Relaxed crystal structures

CaIn2N2 (R-3m), relaxed in r2SCAN:
{"group": "R-3m", "cell": {"a": 3.411, "c": 23.457}, "sites": [["Ca", "3a", 0, 0, 0], ["In", "6c", 0, 0, 0.2218], ["N", "6c", 0, 0, 0.3983]]}

BaIn2As2 (P63/mmc), relaxed in r2SCAN:
{"group": "P6_3/mmc", "cell": {"a": 4.332, "c": 18.671}, "sites": [["Ba", "2a", 0, 0, 0], ["In", "4f", "2/3", "1/3", 0.1751], ["As", "4f", "1/3", "2/3", 0.1148]]}

BaIn2As2 (P21/m), relaxed in r2SCAN:
{"group": "P2_1/m", "cell": {"a": 10.254, "b": 4.338, "c": 13.458, "beta": 94.63}, "sites": [["Ba", "2e", 0.8478, 0.25, 0.5956], ["Ba", "2e", 0.5565, 0.75, 0.8433], ["In", "2e", 0.038, 0.25, 0.1631], ["In", "2e", 0.8118, 0.25, 0.0349], ["In", "2e", 0.763, 0.75, 0.2831], ["In", "2e", 0.5488, 0.75, 0.4036], ["As", "2e", 0.1985, 0.75, 0.165], ["As", "2e", 0.9142, 0.25, 0.339], ["As", "2e", 0.6704, 0.75, 0.0882], ["As", "2e", 0.6144, 0.75, 0.6037]]}

BaIn2Sb2 (P63/mmc), relaxed in r2SCAN:
{"group": "P6_3/mmc", "cell": {"a": 4.637, "c": 19.321}, "sites": [["Ba", "2a", 0, 0, 0], ["In", "4f", "2/3", "1/3", 0.1774], ["Sb", "4f", "1/3", "2/3", 0.1175]]}

BaIn2As2 (R-3m), relaxed in r2SCAN:
{"group": "R-3m", "cell": {"a": 4.335, "c": 27.975}, "sites": [["Ba", "3a", 0, 0, 0], ["In", "6c", 0, 0, 0.4501], ["As", "6c", 0, 0, 0.2567]]}
